Relaxed surfaces of FeMn4As4 (I4/m)

Miller indices refer to the conventional cell with roughly a = 9.4 Å, c = 3.6 Å. A slab's termination, or an adsorbate's site, needn't be the most stable one. Unless it was free, the lattice is the bulk crystal's, which may come from another functional.

A (110) slab (16 As, 4 Fe and 16 Mn atoms), relaxed in r2SCAN:
36
Lattice="3.483 0 0 0 13.1826 0 0 0 25.1468" pbc="T T F"
As 0 5.173 7.138
As 1.741 11.764 7.138
Mn 0 0.342 7.426
Mn 1.741 6.934 7.426
As 1.741 2.041 7.874
As 0 8.632 7.874
Mn 1.741 4.357 8.788
Mn 0 10.948 8.788
Fe 0 6.491 9.358
Fe 1.741 13.082 9.358
Mn 0 2.076 9.771
Mn 1.741 8.668 9.771
As 0 4.382 10.684
As 1.741 10.974 10.684
As 1.741 1.329 11.395
Mn 1.741 6.041 11.357
As 0 7.921 11.395
Mn 0 12.632 11.357
Mn 1.741 0.551 13.79
As 1.741 5.262 13.751
Mn 0 7.142 13.79
As 0 11.853 13.751
As 0 2.209 14.463
As 1.741 8.8 14.463
Mn 0 4.515 15.375
Mn 1.741 11.106 15.375
Fe 0 0.101 15.789
Fe 1.741 6.692 15.789
Mn 1.741 2.235 16.359
Mn 0 8.826 16.359
As 1.741 4.551 17.272
As 0 11.142 17.272
Mn 0 6.249 17.72
Mn 1.741 12.84 17.72
As 0 1.418 18.008
As 1.741 8.01 18.008

A (120) slab (24 As, 6 Fe and 24 Mn atoms), relaxed in r2SCAN:
54
Lattice="3.483 0 0 0 20.8435 0 0 0 29.6225" pbc="T T F"
As 0 11.713 7.117
Mn 1.741 13.333 7.943
Mn 1.741 10.525 8.509
As 0 14.816 8.906
As 1.741 18.089 9.207
Fe 0 12.337 9.678
Mn 0 19.669 10.044
As 0 9.841 10.184
Mn 0 16.773 10.495
Mn 1.741 14.276 10.734
As 1.741 0.302 11.006
As 0 3.575 11.289
Mn 1.741 11.252 11.409
Fe 1.741 18.634 11.73
As 0 13.045 12.045
Mn 1.741 5.154 12.128
As 1.741 16.212 12.308
Mn 1.741 2.254 12.58
Mn 0 20.593 12.82
As 0 6.625 13.1
As 1.741 9.767 13.428
Mn 0 17.578 13.476
Fe 0 4.108 13.811
Mn 0 11.539 14.068
As 1.741 19.355 14.113
As 0 1.685 14.393
Mn 0 8.53 14.708
Mn 1.741 6.064 14.914
As 1.741 12.909 15.23
As 0 16.083 15.51
Mn 1.741 3.056 15.554
Fe 1.741 10.486 15.811
Mn 1.741 17.86 16.147
As 0 4.827 16.194
As 1.741 7.969 16.523
Mn 1.741 14.845 16.803
Mn 0 12.34 17.042
As 0 19.226 17.315
Mn 0 9.441 17.494
As 1.741 1.55 17.578
Fe 0 16.804 17.893
Mn 0 3.343 18.213
As 1.741 11.019 18.333
As 0 14.292 18.617
Mn 0 0.319 18.889
Mn 1.741 18.665 19.128
As 1.741 4.754 19.439
Mn 1.741 15.769 19.579
Fe 1.741 2.258 19.944
As 0 17.349 20.416
As 1.741 20.622 20.717
Mn 0 4.07 21.113
Mn 0 1.262 21.68
As 1.741 2.883 22.506

A (210) slab (24 As, 6 Fe and 24 Mn atoms), relaxed in r2SCAN:
54
Lattice="3.483 0 0 0 20.8435 0 0 0 29.0031" pbc="T T F"
Mn 1.741 12.418 7.215
As 0 14.24 7.371
As 0 10.655 7.612
Mn 1.741 14.522 9.171
As 1.741 7.914 9.395
Fe 0 12.509 9.358
Mn 0 6.151 9.461
Mn 1.741 10.441 9.473
As 1.741 4.38 9.717
As 0 14.569 10.937
Mn 0 8.504 11.196
As 0 10.989 11.305
As 0 1.566 11.403
Fe 1.741 6.299 11.448
Mn 0 4.07 11.533
Mn 1.741 12.762 11.535
Mn 1.741 20.65 11.501
As 0 18.882 11.804
As 1.741 8.267 12.977
Mn 1.741 2.189 13.195
As 1.741 4.67 13.328
Mn 0 6.453 13.496
Mn 0 14.399 13.464
Fe 0 20.841 13.485
As 1.741 16.172 13.591
Mn 1.741 18.648 13.633
As 1.741 12.606 14.023
As 0 1.987 14.978
Mn 0 16.79 15.368
As 0 19.265 15.409
Mn 1.741 0.195 15.536
Mn 1.741 8.141 15.506
Fe 1.741 14.597 15.516
As 0 9.924 15.675
Mn 0 12.405 15.805
As 0 6.326 16.025
As 1.741 16.556 17.197
Mn 0 1.832 17.465
Mn 1.741 10.524 17.469
Mn 0 14.788 17.499
Fe 0 8.294 17.554
As 1.741 13.028 17.597
As 1.741 3.604 17.697
Mn 1.741 6.089 17.806
As 1.741 0.025 18.064
As 0 10.213 19.285
Mn 0 4.151 19.529
Mn 1.741 8.442 19.541
Fe 1.741 2.085 19.644
As 0 6.679 19.607
Mn 0 0.073 19.829
As 1.741 3.937 21.391
As 1.741 0.353 21.63
Mn 0 2.175 21.789

A (310) slab (32 As, 8 Fe and 32 Mn atoms), relaxed in r2SCAN:
72
Lattice="3.483 0 0 0 29.4772 0 0 0 30.4285" pbc="T T F"
As 0 22.003 7.129
Mn 1.741 20.178 7.251
As 0 18.5 7.918
Mn 1.741 22.556 8.865
Fe 0 20.599 9.36
Mn 1.741 18.576 9.79
As 0 1.39 10.05
As 1.741 16.062 10.086
Mn 1.741 29.039 10.154
Mn 0 14.326 10.414
As 0 22.887 10.6
As 0 27.355 10.812
As 1.741 12.61 10.925
As 0 19.397 11.519
Mn 1.741 21.19 11.47
Mn 1.741 1.925 11.788
Mn 0 16.916 11.774
Fe 0 29.451 12.265
Fe 1.741 14.761 12.354
Mn 1.741 27.438 12.683
Mn 0 12.564 12.768
As 0 10.064 13.009
As 1.741 24.939 12.998
Mn 0 23.149 13.123
Mn 1.741 8.336 13.361
As 0 2.245 13.526
As 1.741 16.936 13.566
As 0 6.627 13.912
As 1.741 21.448 13.946
Mn 0 15.215 14.349
Mn 1.741 0.548 14.396
As 0 28.244 14.412
As 1.741 13.422 14.455
Mn 1.741 10.938 14.69
Mn 0 25.78 14.674
Fe 1.741 23.631 15.129
Fe 0 8.796 15.299
Mn 0 21.49 15.738
Mn 1.741 6.648 15.753
Mn 0 2.402 16.029
As 1.741 4.183 16.013
As 0 19.006 15.974
Mn 1.741 17.213 16.08
As 0 10.979 16.482
As 1.741 25.801 16.515
As 1.741 0.705 16.898
As 0 15.492 16.862
Mn 0 24.092 17.066
Mn 1.741 9.278 17.305
As 0 7.488 17.429
As 1.741 22.364 17.419
Mn 0 4.988 17.742
Mn 1.741 19.864 17.661
Fe 0 17.667 18.075
Fe 1.741 2.976 18.16
Mn 0 1.025 18.636
Mn 1.741 15.512 18.655
As 1.741 13.031 18.909
Mn 0 11.238 18.957
As 0 19.818 19.504
As 1.741 5.071 19.613
As 1.741 9.541 19.828
Mn 1.741 18.102 20.015
Mn 0 3.386 20.271
As 0 16.366 20.342
As 1.741 1.559 20.374
Mn 0 13.851 20.638
Fe 1.741 11.83 21.067
Mn 0 9.872 21.563
As 1.741 13.928 22.51
Mn 0 12.251 23.178
As 1.741 10.426 23.299
